Relaxed surfaces of Ti10O13 (C2/m)

Miller indices refer to the conventional cell with roughly a = 9.5 Å, b = 4.2 Å, c = 12.4 Å, beta = 94.4°. A slab's termination, or an adsorbate's site, needn't be the most stable one. Unless it was free, the lattice is the bulk crystal's, which may come from another functional.

A (010) slab with CO added as an adsorbate (1 C, 53 O and 40 Ti atoms), relaxed in r2SCAN+U with the first 23 atoms held:
94
Lattice="9.4434 0 0 -1.028 12.4478 0 0 0 21.0082" pbc="T T F"
O -0.125 4.742 5.919
O 8.526 7.701 5.914
O 3.696 12.445 5.851
O 4.858 9.624 6.046
O 7.455 1.071 6.121
O 1.043 1.814 6.05
O 3.553 2.823 6.053
O 7.366 10.628 6.051
O 0.956 11.368 6.11
Ti 2.797 0.843 6.187
Ti 5.492 1.989 6.206
Ti 8.603 2.751 6.214
O 6.669 3.716 6.166
Ti 1.757 3.805 6.18
Ti 6.65 8.634 6.177
O 1.731 8.717 6.158
Ti -0.194 9.688 6.209
Ti 2.912 10.447 6.195
Ti 5.619 11.602 6.189
Ti 7.526 5.558 6.336
O 2.409 5.754 6.314
O 5.993 6.684 6.311
Ti 0.871 6.878 6.338
Ti 0.8 1.849 8.146
Ti 4.541 9.536 8.12
Ti 7.605 10.588 8.139
Ti 7.624 0.877 8.176
O 2.768 1.04 8.218
O 5.739 1.824 8.233
Ti 3.852 2.89 8.17
O 1.884 3.715 8.21
Ti 6.436 3.808 8.243
O 4.706 4.785 8.225
Ti 2.876 5.697 8.229
Ti 5.517 6.724 8.216
O 3.693 7.644 8.204
Ti 1.976 8.626 8.21
O 6.508 8.714 8.2
O 5.636 11.395 8.211
Ti 0.799 11.558 8.185
O -1.023 12.438 8.194
O 8.345 2.854 8.256
O 7.366 5.662 8.342
O 1.009 6.772 8.316
O 0.057 9.585 8.254
O 2.67 10.606 8.258
O 2.602 5.675 10.18
O 5.73 6.79 10.191
O 4.737 0.009 10.321
O 7.513 1.034 10.282
O 0.996 1.802 10.285
Ti 5.535 1.874 10.324
O 3.653 2.839 10.327
Ti 1.745 3.764 10.325
O -0.026 4.771 10.345
Ti 7.561 5.668 10.341
Ti 0.761 6.716 10.263
O 8.389 7.633 10.33
Ti 6.697 8.615 10.309
O 1.796 8.701 10.327
O 4.785 9.605 10.266
O 7.396 10.591 10.275
O 0.907 11.376 10.32
Ti 5.524 11.568 10.324
Ti 2.885 0.877 10.37
Ti 8.592 2.898 10.417
O 6.63 3.707 10.37
Ti -0.162 9.531 10.39
Ti 2.892 10.612 10.355
Ti 2.666 5.47 12.154
O 7.021 5.713 12.224
O 1.207 6.702 12.214
Ti 5.474 6.845 12.168
Ti 7.581 0.842 12.318
O 5.791 1.815 12.318
Ti 0.758 1.953 12.338
Ti 1.794 8.594 12.35
O 6.416 8.732 12.34
Ti 4.589 9.776 12.311
Ti 7.639 10.454 12.336
O 2.717 1.042 12.426
O 8.297 2.796 12.435
O 1.923 3.638 12.412
O 4.469 5 12.445
O 2.674 10.525 12.437
O 5.672 11.374 12.413
Ti 0.913 11.597 12.351
O 0.126 9.594 12.487
Ti 3.909 2.762 12.567
Ti 6.337 3.8 12.595
O 3.756 7.921 12.583
O -0.975 12.419 12.658
C 4.993 3.222 14.222
O 6.06 3.583 14.698

A (010) slab with CO added as an adsorbate (1 C, 53 O and 40 Ti atoms), relaxed in r2SCAN+U with the first 23 atoms held:
94
Lattice="9.4434 0 0 -1.028 12.4478 0 0 0 21.0082" pbc="T T F"
O -0.125 4.742 5.919
O 8.526 7.701 5.914
O 3.696 12.445 5.851
O 4.858 9.624 6.046
O 7.455 1.071 6.121
O 1.043 1.814 6.05
O 3.553 2.823 6.053
O 7.366 10.628 6.051
O 0.956 11.368 6.11
Ti 2.797 0.843 6.187
Ti 5.492 1.989 6.206
Ti 8.603 2.751 6.214
O 6.669 3.716 6.166
Ti 1.757 3.805 6.18
Ti 6.65 8.634 6.177
O 1.731 8.717 6.158
Ti -0.194 9.688 6.209
Ti 2.912 10.447 6.195
Ti 5.619 11.602 6.189
Ti 7.526 5.558 6.336
O 2.409 5.754 6.314
O 5.993 6.684 6.311
Ti 0.871 6.878 6.338
Ti 0.808 1.843 8.133
Ti 3.863 2.904 8.137
Ti 4.541 9.552 8.127
Ti 7.617 0.868 8.187
O 2.778 1.045 8.185
O 1.905 3.732 8.181
Ti 6.434 3.82 8.222
O 4.72 4.792 8.215
Ti 2.902 5.725 8.211
Ti 5.539 6.737 8.238
O 3.708 7.657 8.205
Ti 1.976 8.631 8.211
O 6.508 8.721 8.201
O 0.051 9.59 8.247
Ti 7.593 10.588 8.153
O 5.627 11.408 8.219
Ti 0.796 11.555 8.181
O 8.408 12.44 8.198
O 5.726 1.839 8.287
O 8.363 2.839 8.28
O 7.39 5.66 8.328
O 1.045 6.769 8.325
O 2.664 10.61 8.261
O 0.988 1.928 10.234
O 2.695 5.686 10.191
O 5.775 6.757 10.203
O 4.635 0.022 10.332
Ti 2.785 0.876 10.295
O 7.455 1.033 10.286
O 3.649 2.777 10.272
O 6.685 3.723 10.313
Ti 1.812 3.84 10.281
O 0.037 4.727 10.303
Ti 7.645 5.691 10.316
Ti 0.804 6.703 10.305
O 8.425 7.642 10.296
Ti 6.692 8.626 10.32
O 1.773 8.714 10.316
O 4.762 9.59 10.268
O 7.365 10.607 10.275
O 0.884 11.401 10.314
Ti 5.553 1.869 10.376
Ti 8.54 2.842 10.421
Ti -0.197 9.536 10.395
Ti 2.867 10.581 10.397
Ti 5.472 11.577 10.371
Ti 2.882 5.648 12.199
O 7.189 5.813 12.224
O 1.254 6.677 12.191
Ti 5.592 6.859 12.194
O 2.628 1.017 12.266
O 5.626 2.027 12.342
O 1.984 3.777 12.271
Ti 1.894 8.62 12.348
Ti 4.501 9.671 12.312
Ti 7.616 10.433 12.342
Ti 7.458 0.783 12.426
O 8.467 2.67 12.356
O 6.436 8.718 12.358
O 5.631 11.351 12.444
Ti 0.803 11.526 12.369
Ti 6.555 3.907 12.463
O 0.093 9.555 12.47
O 2.608 10.601 12.472
O 3.781 7.692 12.593
O 4.61 4.862 12.669
Ti 3.695 2.738 12.754
O -1.021 12.356 12.762
Ti 0.969 2.014 12.875
C 2.144 2.353 14.457
O 3.211 2.623 14.948

A (010) slab with CO added as an adsorbate (1 C, 53 O and 40 Ti atoms, net moment 2 μB), relaxed in r2SCAN+U with the first 23 atoms held:
94
Lattice="9.4434 0 0 -1.028 12.4478 0 0 0 21.0082" pbc="T T F"
O -0.125 4.742 5.919
O 8.526 7.701 5.914
O 3.696 12.445 5.851
O 4.858 9.624 6.046
O 7.455 1.071 6.121
O 1.043 1.814 6.05
O 3.553 2.823 6.053
O 7.366 10.628 6.051
O 0.956 11.368 6.11
Ti 2.797 0.843 6.187
Ti 5.492 1.989 6.206
Ti 8.603 2.751 6.214
O 6.669 3.716 6.166
Ti 1.757 3.805 6.18
Ti 6.65 8.634 6.177
O 1.731 8.717 6.158
Ti -0.194 9.688 6.209
Ti 2.912 10.447 6.195
Ti 5.619 11.602 6.189
Ti 7.526 5.558 6.336
O 2.409 5.754 6.314
O 5.993 6.684 6.311
Ti 0.871 6.878 6.338
Ti 3.859 2.902 8.142
Ti 4.545 9.553 8.127
Ti 7.613 0.872 8.191
O 2.775 1.043 8.187
Ti 0.804 1.847 8.158
O 1.896 3.726 8.187
Ti 6.434 3.82 8.214
O 4.72 4.793 8.204
Ti 2.908 5.728 8.203
Ti 5.541 6.735 8.239
O 3.713 7.657 8.205
Ti 1.98 8.632 8.211
O 6.513 8.719 8.2
O 0.057 9.588 8.245
Ti 7.597 10.588 8.152
O 5.632 11.407 8.217
Ti 0.795 11.555 8.179
O 8.407 12.443 8.206
O 5.725 1.843 8.288
O 8.356 2.841 8.281
O 7.395 5.661 8.323
O 1.047 6.772 8.327
O 2.665 10.611 8.255
O 2.703 5.684 10.172
O 5.79 6.755 10.208
O 4.64 0.01 10.316
Ti 2.78 0.866 10.284
O 7.46 1.039 10.293
O 0.994 1.924 10.316
O 3.638 2.766 10.296
O 6.617 3.752 10.293
Ti 1.782 3.859 10.274
O 0.037 4.745 10.322
Ti 7.647 5.696 10.298
Ti 0.821 6.712 10.313
O 8.437 7.642 10.299
Ti 6.697 8.629 10.315
O 1.785 8.715 10.319
O 4.776 9.581 10.268
O 7.377 10.605 10.278
O 0.893 11.389 10.308
Ti 5.554 1.857 10.387
Ti -0.184 9.538 10.389
Ti 2.882 10.575 10.386
Ti 5.476 11.577 10.367
Ti 8.5 2.872 10.452
Ti 2.979 5.705 12.169
O 7.227 5.782 12.226
O 1.306 6.68 12.188
Ti 5.671 6.872 12.207
O 2.797 0.936 12.272
O 2.078 3.853 12.256
Ti 4.521 9.663 12.311
Ti 7.646 10.451 12.334
Ti 7.415 0.791 12.431
O 5.554 2.022 12.357
O 8.37 2.695 12.431
Ti 6.592 3.86 12.377
Ti 1.912 8.616 12.361
O 6.485 8.735 12.365
O 5.634 11.344 12.441
Ti 0.808 11.54 12.372
O 0.092 9.556 12.456
O 2.634 10.574 12.453
O 4.676 4.841 12.599
O 3.84 7.681 12.589
Ti 3.556 2.68 12.679
O 8.372 12.326 12.73
Ti 0.978 1.983 12.779
C 2.218 2.344 14.38
O 3.346 2.702 14.735

A (010) slab with CO added as an adsorbate (1 C, 53 O and 40 Ti atoms), relaxed in r2SCAN+U with the first 23 atoms held:
94
Lattice="9.4434 0 0 -1.028 12.4478 0 0 0 21.0082" pbc="T T F"
O -0.125 4.742 5.919
O 8.526 7.701 5.914
O 3.696 12.445 5.851
O 4.858 9.624 6.046
O 7.455 1.071 6.121
O 1.043 1.814 6.05
O 3.553 2.823 6.053
O 7.366 10.628 6.051
O 0.956 11.368 6.11
Ti 2.797 0.843 6.187
Ti 5.492 1.989 6.206
Ti 8.603 2.751 6.214
O 6.669 3.716 6.166
Ti 1.757 3.805 6.18
Ti 6.65 8.634 6.177
O 1.731 8.717 6.158
Ti -0.194 9.688 6.209
Ti 2.912 10.447 6.195
Ti 5.619 11.602 6.189
Ti 7.526 5.558 6.336
O 2.409 5.754 6.314
O 5.993 6.684 6.311
Ti 0.871 6.878 6.338
Ti 0.795 1.844 8.131
Ti 3.856 2.898 8.129
Ti 4.555 9.548 8.132
Ti 7.611 0.877 8.186
O 2.767 1.048 8.215
O 8.344 2.856 8.249
O 1.89 3.729 8.203
Ti 6.417 3.811 8.211
O 4.707 4.793 8.207
Ti 2.893 5.717 8.211
Ti 5.533 6.74 8.231
O 3.71 7.65 8.2
Ti 1.992 8.632 8.206
O 6.521 8.72 8.206
O 0.068 9.584 8.236
Ti 7.607 10.59 8.178
O 5.641 11.399 8.221
Ti 0.812 11.558 8.218
O 8.414 12.44 8.214
O 5.729 1.83 8.261
O 7.377 5.661 8.325
O 1.038 6.776 8.325
O 2.676 10.613 8.258
O 1.005 1.864 10.248
O 2.661 5.656 10.19
O 5.757 6.765 10.205
Ti 2.884 0.861 10.343
O 7.475 1.07 10.305
O 3.606 2.845 10.281
O 6.597 3.73 10.318
Ti 1.708 3.821 10.294
O -0.009 4.796 10.306
Ti 7.61 5.716 10.296
Ti 0.801 6.739 10.294
O 8.418 7.649 10.302
Ti 6.691 8.636 10.342
O 1.829 8.699 10.307
Ti -0.148 9.549 10.347
O 4.791 9.566 10.283
O 7.426 10.584 10.313
O 3.679 12.422 10.349
Ti 5.503 1.836 10.37
Ti 8.558 2.914 10.363
Ti 2.905 10.578 10.395
O 0.948 11.405 10.383
Ti 5.557 11.544 10.361
Ti 2.842 5.578 12.18
O 7.152 5.734 12.211
O 1.284 6.663 12.204
Ti 5.654 6.904 12.206
Ti 7.41 0.819 12.331
Ti 0.75 2.074 12.284
Ti 3.831 2.726 12.321
Ti 6.449 3.814 12.338
Ti 1.969 8.589 12.339
O 0.162 9.506 12.339
Ti 4.568 9.655 12.342
O 2.596 1.053 12.374
O 8.274 2.812 12.421
O 1.911 3.715 12.361
O 6.502 8.727 12.392
O 2.624 10.513 12.428
O 5.728 11.358 12.441
O 9.317 0.272 12.474
O 5.723 1.828 12.474
Ti 7.712 10.488 12.547
O 4.591 4.685 12.6
O 3.822 7.625 12.572
Ti 0.708 11.516 12.584
C -0.636 10.928 14.207
O 0.418 11.318 14.689

A (010) slab with CO added as an adsorbate (1 C, 53 O and 40 Ti atoms), relaxed in r2SCAN+U with the first 23 atoms held:
94
Lattice="9.4434 0 0 -1.028 12.4478 0 0 0 21.0082" pbc="T T F"
O -0.125 4.742 5.919
O 8.526 7.701 5.914
O 3.696 12.445 5.851
O 4.858 9.624 6.046
O 7.455 1.071 6.121
O 1.043 1.814 6.05
O 3.553 2.823 6.053
O 7.366 10.628 6.051
O 0.956 11.368 6.11
Ti 2.797 0.843 6.187
Ti 5.492 1.989 6.206
Ti 8.603 2.751 6.214
O 6.669 3.716 6.166
Ti 1.757 3.805 6.18
Ti 6.65 8.634 6.177
O 1.731 8.717 6.158
Ti -0.194 9.688 6.209
Ti 2.912 10.447 6.195
Ti 5.619 11.602 6.189
Ti 7.526 5.558 6.336
O 2.409 5.754 6.314
O 5.993 6.684 6.311
Ti 0.871 6.878 6.338
Ti 0.813 1.856 8.145
Ti 3.872 2.9 8.126
Ti 7.605 10.596 8.144
O 9.44 0.001 8.185
Ti 7.618 0.878 8.196
O 2.779 1.045 8.211
O 1.911 3.734 8.208
Ti 6.439 3.814 8.222
O 4.714 4.796 8.224
Ti 2.894 5.712 8.193
Ti 5.537 6.746 8.231
O 3.705 7.652 8.229
Ti 1.974 8.632 8.232
O 6.519 8.723 8.209
Ti 4.553 9.549 8.168
O 0.061 9.592 8.247
O 2.67 10.619 8.226
O 5.634 11.402 8.219
Ti 0.789 11.565 8.166
O 5.743 1.834 8.264
O 8.358 2.856 8.255
O 7.4 5.672 8.315
O 1.059 6.775 8.343
O 1.021 1.837 10.243
O 2.704 5.656 10.217
O 5.807 6.761 10.189
Ti 2.863 0.882 10.331
O 7.527 1.064 10.327
O 3.636 2.825 10.279
O 6.642 3.738 10.335
Ti 1.71 3.804 10.329
O 0.027 4.81 10.337
Ti 7.659 5.729 10.26
O 8.43 7.678 10.34
Ti 6.65 8.678 10.326
O 1.771 8.757 10.344
O 4.736 9.598 10.331
Ti 2.859 10.554 10.317
O 7.403 10.635 10.28
O 0.892 11.413 10.275
O 3.639 12.427 10.332
Ti 5.54 1.815 10.36
Ti 8.598 2.904 10.385
Ti 0.846 6.791 10.367
Ti -0.19 9.553 10.406
Ti 5.513 11.568 10.369
Ti 3.028 5.641 12.083
O 7.231 5.735 12.214
O 1.391 6.801 12.205
Ti 5.757 6.961 12.167
Ti 7.425 0.79 12.35
Ti 3.847 2.709 12.321
Ti 7.643 10.482 12.327
O 2.605 10.615 12.308
Ti 0.798 11.623 12.319
O 2.701 1.116 12.417
O 5.755 1.892 12.447
Ti 0.824 2.145 12.378
O 2.068 3.807 12.369
Ti 6.644 3.842 12.359
O 6.486 8.804 12.415
O 0.083 9.655 12.431
O 5.673 11.381 12.434
O 8.311 2.786 12.486
O 3.958 7.443 12.499
O 9.323 0.02 12.635
O 4.742 4.477 12.628
Ti 2.012 8.659 12.648
Ti 4.475 9.658 12.59
C 3.388 9.266 14.25
O 2.313 8.949 14.738

A (010) slab (52 O and 40 Ti atoms, net moment 2 μB), relaxed in r2SCAN+U with the first 23 atoms held:
92
Lattice="9.4434 0 0 -1.028 12.4478 0 0 0 21.0082" pbc="T T F"
O -0.125 4.742 5.919
O 8.526 7.701 5.914
O 3.696 12.445 5.851
O 4.858 9.624 6.046
O 7.455 1.071 6.121
O 1.043 1.814 6.05
O 3.553 2.823 6.053
O 7.366 10.628 6.051
O 0.956 11.368 6.11
Ti 2.797 0.843 6.187
Ti 5.492 1.989 6.206
Ti 8.603 2.751 6.214
O 6.669 3.716 6.166
Ti 1.757 3.805 6.18
Ti 6.65 8.634 6.177
O 1.731 8.717 6.158
Ti -0.194 9.688 6.209
Ti 2.912 10.447 6.195
Ti 5.619 11.602 6.189
Ti 7.526 5.558 6.336
O 2.409 5.754 6.314
O 5.993 6.684 6.311
Ti 0.871 6.878 6.338
Ti 0.814 1.853 8.145
Ti 3.873 2.899 8.125
Ti 4.546 9.547 8.144
Ti 7.602 10.598 8.142
O 0.005 -0.001 8.19
Ti 7.624 0.878 8.193
O 2.782 1.043 8.214
O 1.911 3.73 8.207
Ti 6.44 3.815 8.222
O 4.716 4.795 8.222
Ti 2.895 5.712 8.19
Ti 5.535 6.746 8.23
O 3.704 7.647 8.219
Ti 1.975 8.632 8.229
O 6.516 8.721 8.209
O 0.058 9.595 8.243
O 5.631 11.405 8.218
Ti 0.803 11.56 8.171
O 5.744 1.832 8.265
O 8.36 2.856 8.256
O 7.395 5.672 8.32
O 1.057 6.771 8.338
O 2.673 10.615 8.25
O 1.024 1.838 10.244
O 2.707 5.659 10.206
O 5.789 6.768 10.199
Ti 2.865 0.882 10.339
O 7.528 1.067 10.326
O 3.637 2.828 10.277
O 6.642 3.742 10.338
Ti 1.712 3.807 10.325
O 0.016 4.805 10.322
Ti 7.646 5.74 10.269
O 8.426 7.678 10.329
Ti 6.641 8.679 10.334
O 1.754 8.758 10.322
O 4.74 9.582 10.278
O 7.395 10.637 10.28
O 0.904 11.411 10.292
Ti 5.54 1.821 10.359
Ti 8.601 2.906 10.384
Ti 0.832 6.772 10.352
Ti -0.2 9.558 10.393
Ti 2.87 10.55 10.375
Ti 5.51 11.564 10.361
O 3.641 12.425 10.357
Ti 3.027 5.634 12.08
O 7.204 5.766 12.223
O 1.364 6.706 12.192
Ti 5.721 6.987 12.182
Ti 7.448 0.823 12.347
Ti 3.856 2.713 12.315
Ti 7.669 10.507 12.324
Ti 0.83 11.603 12.332
O 2.723 1.115 12.43
O 5.77 1.914 12.446
Ti 0.837 2.135 12.377
O 2.078 3.804 12.364
Ti 6.656 3.863 12.359
O 6.529 8.806 12.426
O 0.068 9.645 12.423
O 2.621 10.572 12.429
O 8.325 2.811 12.49
Ti 4.548 9.743 12.487
O 5.708 11.438 12.457
O 9.351 0.038 12.639
O 4.74 4.495 12.637
O 3.913 7.513 12.582
Ti 1.958 8.603 12.56

A (010) slab with H2O added as an adsorbate (2 H, 53 O and 40 Ti atoms), relaxed in r2SCAN+U with the first 23 atoms held:
95
Lattice="9.4434 0 0 -1.028 12.4478 0 0 0 21.0082" pbc="T T F"
O -0.125 4.742 5.919
O 8.526 7.701 5.914
O 3.696 12.445 5.851
O 4.858 9.624 6.046
O 7.455 1.071 6.121
O 1.043 1.814 6.05
O 3.553 2.823 6.053
O 7.366 10.628 6.051
O 0.956 11.368 6.11
Ti 2.797 0.843 6.187
Ti 5.492 1.989 6.206
Ti 8.603 2.751 6.214
O 6.669 3.716 6.166
Ti 1.757 3.805 6.18
Ti 6.65 8.634 6.177
O 1.731 8.717 6.158
Ti -0.194 9.688 6.209
Ti 2.912 10.447 6.195
Ti 5.619 11.602 6.189
Ti 7.526 5.558 6.336
O 2.409 5.754 6.314
O 5.993 6.684 6.311
Ti 0.871 6.878 6.338
Ti 0.812 1.858 8.148
Ti 3.867 2.893 8.128
Ti 4.543 9.54 8.13
Ti 7.599 10.599 8.139
O 0.001 0.002 8.191
Ti 7.612 0.878 8.194
O 2.775 1.044 8.217
O 1.906 3.732 8.209
Ti 6.438 3.807 8.221
O 4.71 4.792 8.227
Ti 2.894 5.702 8.19
Ti 5.534 6.735 8.229
O 3.704 7.646 8.224
Ti 1.98 8.637 8.231
O 6.506 8.715 8.203
O 0.064 9.596 8.241
O 5.624 11.397 8.213
Ti 0.796 11.567 8.175
O 5.737 1.83 8.273
O 8.355 2.852 8.253
O 7.38 5.667 8.324
O 1.05 6.772 8.329
O 2.67 10.619 8.253
O 1.016 1.832 10.241
O 2.681 5.682 10.214
O 5.768 6.766 10.211
O 7.512 1.05 10.329
O 3.638 2.851 10.281
O 6.643 3.733 10.325
Ti 1.721 3.801 10.342
O 0.009 4.806 10.316
Ti 7.632 5.717 10.297
Ti 0.801 6.759 10.304
O 8.424 7.669 10.296
Ti 6.673 8.64 10.319
O 4.766 9.576 10.28
O 7.375 10.619 10.263
O 0.908 11.409 10.299
Ti 5.499 11.566 10.345
Ti 2.864 0.898 10.365
Ti 5.539 1.842 10.398
Ti 8.608 2.905 10.391
O 1.77 8.747 10.354
Ti -0.199 9.57 10.368
Ti 2.874 10.581 10.363
O 3.65 12.44 10.361
Ti 2.977 5.679 12.084
O 7.218 5.753 12.218
O 1.298 6.774 12.191
Ti 5.66 6.857 12.211
Ti 3.908 2.817 12.323
Ti 6.531 3.807 12.35
Ti 7.618 10.464 12.3
Ti 7.444 0.802 12.354
O 2.689 1.139 12.426
Ti 0.861 2.206 12.365
O 2.043 3.872 12.395
O 6.528 8.73 12.381
O 0.04 9.628 12.425
Ti 4.548 9.628 12.353
O 2.602 10.498 12.443
O 5.663 11.37 12.419
Ti 0.8 11.631 12.35
O 5.772 1.821 12.494
O 8.322 2.77 12.474
Ti 1.833 8.648 12.499
O 4.719 4.724 12.65
O 3.869 7.557 12.725
O 8.288 12.425 12.674
H 0.996 7.546 14.684
O 1.728 8.176 14.667
H 2.531 7.646 14.76

A (010) slab with H2O added as an adsorbate (2 H, 53 O and 40 Ti atoms), relaxed in r2SCAN+U with the first 23 atoms held:
95
Lattice="9.4434 0 0 -1.028 12.4478 0 0 0 21.0082" pbc="T T F"
O -0.125 4.742 5.919
O 8.526 7.701 5.914
O 3.696 12.445 5.851
O 4.858 9.624 6.046
O 7.455 1.071 6.121
O 1.043 1.814 6.05
O 3.553 2.823 6.053
O 7.366 10.628 6.051
O 0.956 11.368 6.11
Ti 2.797 0.843 6.187
Ti 5.492 1.989 6.206
Ti 8.603 2.751 6.214
O 6.669 3.716 6.166
Ti 1.757 3.805 6.18
Ti 6.65 8.634 6.177
O 1.731 8.717 6.158
Ti -0.194 9.688 6.209
Ti 2.912 10.447 6.195
Ti 5.619 11.602 6.189
Ti 7.526 5.558 6.336
O 2.409 5.754 6.314
O 5.993 6.684 6.311
Ti 0.871 6.878 6.338
Ti 0.809 1.856 8.146
Ti 3.866 2.898 8.129
Ti 4.543 9.542 8.121
Ti 7.606 10.598 8.137
Ti 7.616 0.876 8.188
O 2.776 1.045 8.215
O 1.899 3.726 8.205
Ti 6.435 3.805 8.228
O 4.708 4.791 8.219
Ti 2.879 5.707 8.22
Ti 5.52 6.73 8.217
O 3.698 7.647 8.211
Ti 1.981 8.635 8.207
O 6.51 8.715 8.202
O 5.631 11.396 8.214
Ti 0.804 11.563 8.177
O -1.021 12.445 8.192
O 5.735 1.83 8.268
O 8.352 2.852 8.252
O 7.375 5.668 8.33
O 1.032 6.78 8.327
O 0.061 9.595 8.251
O 2.674 10.613 8.264
O 1.017 1.819 10.235
O 2.645 5.678 10.206
O 5.749 6.769 10.197
O 4.694 0.005 10.34
O 7.511 1.04 10.322
O 3.638 2.852 10.283
O 6.629 3.723 10.341
Ti 1.71 3.796 10.333
O -0.018 4.795 10.325
Ti 7.601 5.699 10.302
Ti 0.791 6.735 10.307
O 8.408 7.657 10.313
Ti 6.687 8.628 10.308
O 1.798 8.73 10.319
O 4.774 9.582 10.27
O 7.389 10.596 10.267
O 0.923 11.404 10.313
Ti 5.504 11.566 10.339
Ti 2.866 0.898 10.359
Ti 5.545 1.855 10.387
Ti 8.604 2.893 10.392
Ti -0.169 9.548 10.39
Ti 2.89 10.597 10.389
Ti 2.87 5.641 12.166
O 7.153 5.78 12.237
O 1.269 6.722 12.202
Ti 5.616 6.903 12.178
Ti 7.438 0.818 12.346
Ti 3.895 2.799 12.325
Ti 1.911 8.654 12.344
Ti 4.518 9.692 12.312
Ti 7.653 10.475 12.314
Ti 0.846 11.613 12.35
O 2.714 1.116 12.424
Ti 0.83 2.12 12.355
O 2.013 3.811 12.386
Ti 6.521 3.81 12.428
O 6.477 8.746 12.367
O 5.672 11.371 12.413
O 5.757 1.815 12.479
O 8.31 2.756 12.464
O 0.113 9.61 12.467
O 2.638 10.631 12.473
O 3.807 7.697 12.617
O 4.621 4.776 12.664
O 8.341 12.435 12.656
O 6.674 4.275 14.64
H 7.324 4.987 14.552
H 5.821 4.726 14.712

A (010) slab with H2O added as an adsorbate (2 H, 53 O and 40 Ti atoms), relaxed in r2SCAN+U with the first 23 atoms held:
95
Lattice="9.4434 0 0 -1.028 12.4478 0 0 0 21.0082" pbc="T T F"
O -0.125 4.742 5.919
O 8.526 7.701 5.914
O 3.696 12.445 5.851
O 4.858 9.624 6.046
O 7.455 1.071 6.121
O 1.043 1.814 6.05
O 3.553 2.823 6.053
O 7.366 10.628 6.051
O 0.956 11.368 6.11
Ti 2.797 0.843 6.187
Ti 5.492 1.989 6.206
Ti 8.603 2.751 6.214
O 6.669 3.716 6.166
Ti 1.757 3.805 6.18
Ti 6.65 8.634 6.177
O 1.731 8.717 6.158
Ti -0.194 9.688 6.209
Ti 2.912 10.447 6.195
Ti 5.619 11.602 6.189
Ti 7.526 5.558 6.336
O 2.409 5.754 6.314
O 5.993 6.684 6.311
Ti 0.871 6.878 6.338
Ti 0.814 1.857 8.149
Ti 3.869 2.892 8.128
Ti 4.544 9.538 8.132
Ti 7.599 10.599 8.138
O 0.003 0.001 8.191
Ti 7.613 0.877 8.195
O 2.778 1.042 8.217
O 1.908 3.731 8.209
Ti 6.439 3.806 8.221
O 4.712 4.792 8.227
Ti 2.897 5.701 8.19
Ti 5.536 6.736 8.232
O 3.704 7.644 8.225
Ti 1.979 8.634 8.23
O 6.508 8.714 8.203
O 0.064 9.594 8.239
O 5.625 11.396 8.212
Ti 0.797 11.566 8.176
O 5.738 1.829 8.274
O 8.357 2.852 8.253
O 7.382 5.668 8.323
O 1.049 6.768 8.328
O 2.671 10.616 8.253
O 1.019 1.831 10.242
O 2.683 5.683 10.215
O 5.772 6.766 10.215
O 7.517 1.051 10.331
O 3.642 2.847 10.28
O 6.647 3.731 10.325
Ti 1.726 3.8 10.342
O 0.013 4.805 10.318
Ti 7.635 5.717 10.293
Ti 0.803 6.758 10.297
O 8.426 7.67 10.297
Ti 6.67 8.645 10.321
O 4.768 9.577 10.276
O 7.377 10.623 10.264
O 0.908 11.405 10.301
Ti 5.502 11.567 10.346
Ti 2.865 0.895 10.366
Ti 5.542 1.839 10.4
Ti 8.612 2.905 10.39
O 1.758 8.743 10.353
Ti -0.203 9.572 10.361
Ti 2.873 10.574 10.363
O 3.651 12.435 10.368
Ti 2.985 5.679 12.087
O 7.226 5.752 12.216
O 1.309 6.781 12.193
Ti 5.68 6.861 12.219
Ti 3.915 2.816 12.322
Ti 7.615 10.471 12.301
Ti 7.452 0.811 12.358
O 2.695 1.139 12.427
Ti 0.867 2.206 12.367
Ti 6.537 3.807 12.35
O 2.052 3.873 12.393
O 6.546 8.73 12.385
O 0.031 9.631 12.418
Ti 4.57 9.63 12.369
O 2.607 10.456 12.444
O 5.678 11.382 12.421
Ti 0.807 11.631 12.355
O 5.777 1.823 12.498
O 8.33 2.777 12.473
Ti 1.788 8.639 12.518
O 4.724 4.725 12.646
O 8.294 12.426 12.677
O 3.885 7.546 12.776
H 2.929 7.72 14.382
O 2.105 8.181 14.664
H 1.491 7.502 14.961
